Relaxed crystal structures

La3Pt8Au (R3m), relaxed in r2SCAN:
{"group": "R3m", "cell": {"a": 5.468, "c": 26.918}, "sites": [["La", "3a", 0, 0, 0], ["La", "3a", 0, 0, 0.1302], ["La", "3a", 0, 0, 0.5191], ["Pt", "3a", 0, 0, 0.3197], ["Pt", "3a", 0, 0, 0.82], ["Pt", "9b", 0.1668, 0.8332, 0.4037], ["Pt", "9b", 0.1683, 0.8317, 0.9028], ["Au", "3a", 0, 0, 0.6387]]}

RbSr3Pt8 (R3m), relaxed in r2SCAN:
{"group": "R3m", "cell": {"a": 5.541, "c": 27.14}, "sites": [["Rb", "3a", 0, 0, 0], ["Sr", "3a", 0, 0, 0.123], ["Sr", "3a", 0, 0, 0.5017], ["Sr", "3a", 0, 0, 0.6291], ["Pt", "3a", 0, 0, 0.3133], ["Pt", "3a", 0, 0, 0.8136], ["Pt", "9b", 0.1654, 0.8346, 0.3988], ["Pt", "9b", 0.1681, 0.8319, 0.8949]]}

NaAc3Pt8 (R3m), relaxed in r2SCAN:
{"group": "R3m", "cell": {"a": 5.562, "c": 27.348}, "sites": [["Na", "3a", 0, 0, 0], ["Ac", "3a", 0, 0, 0.1216], ["Ac", "3a", 0, 0, 0.5071], ["Ac", "3a", 0, 0, 0.6356], ["Pt", "3a", 0, 0, 0.3175], ["Pt", "3a", 0, 0, 0.8171], ["Pt", "9b", 0.1652, 0.8348, 0.4002], ["Pt", "9b", 0.1669, 0.8331, 0.9008]]}

Pr3PdPt8 (R3m), relaxed in r2SCAN:
{"group": "R3m", "cell": {"a": 5.436, "c": 26.699}, "sites": [["Pr", "3a", 0, 0, 0], ["Pr", "3a", 0, 0, 0.1304], ["Pr", "3a", 0, 0, 0.5203], ["Pd", "3a", 0, 0, 0.6401], ["Pt", "3a", 0, 0, 0.3198], ["Pt", "3a", 0, 0, 0.8201], ["Pt", "9b", 0.1671, 0.8329, 0.4032], ["Pt", "9b", 0.1681, 0.8319, 0.9035]]}

RbAc3Pt8 (R3m), relaxed in r2SCAN:
{"group": "R3m", "cell": {"a": 5.63, "c": 27.542}, "sites": [["Rb", "3a", 0, 0, 0], ["Ac", "3a", 0, 0, 0.1219], ["Ac", "3a", 0, 0, 0.5057], ["Ac", "3a", 0, 0, 0.6342], ["Pt", "3a", 0, 0, 0.3152], ["Pt", "3a", 0, 0, 0.8153], ["Pt", "9b", 0.1639, 0.8361, 0.4008], ["Pt", "9b", 0.1692, 0.8308, 0.8962]]}

RbY3Pt8 (R3m), relaxed in r2SCAN:
{"group": "R3m", "cell": {"a": 5.453, "c": 26.681}, "sites": [["Rb", "3a", 0, 0, 0], ["Y", "3a", 0, 0, 0.1238], ["Y", "3a", 0, 0, 0.5054], ["Y", "3a", 0, 0, 0.6318], ["Pt", "3a", 0, 0, 0.3143], ["Pt", "3a", 0, 0, 0.8146], ["Pt", "9b", 0.164, 0.836, 0.4012], ["Pt", "9b", 0.1697, 0.8303, 0.8944]]}

RbY3Pt8 (R3m), relaxed in PBEsol:
{"group": "R3m", "cell": {"a": 5.408, "c": 26.487}, "sites": [["Rb", "3a", 0, 0, 0], ["Y", "3a", 0, 0, 0.1237], ["Y", "3a", 0, 0, 0.5048], ["Y", "3a", 0, 0, 0.6312], ["Pt", "3a", 0, 0, 0.3142], ["Pt", "3a", 0, 0, 0.8144], ["Pt", "9b", 0.1643, 0.8357, 0.4007], ["Pt", "9b", 0.1693, 0.8307, 0.8945]]}
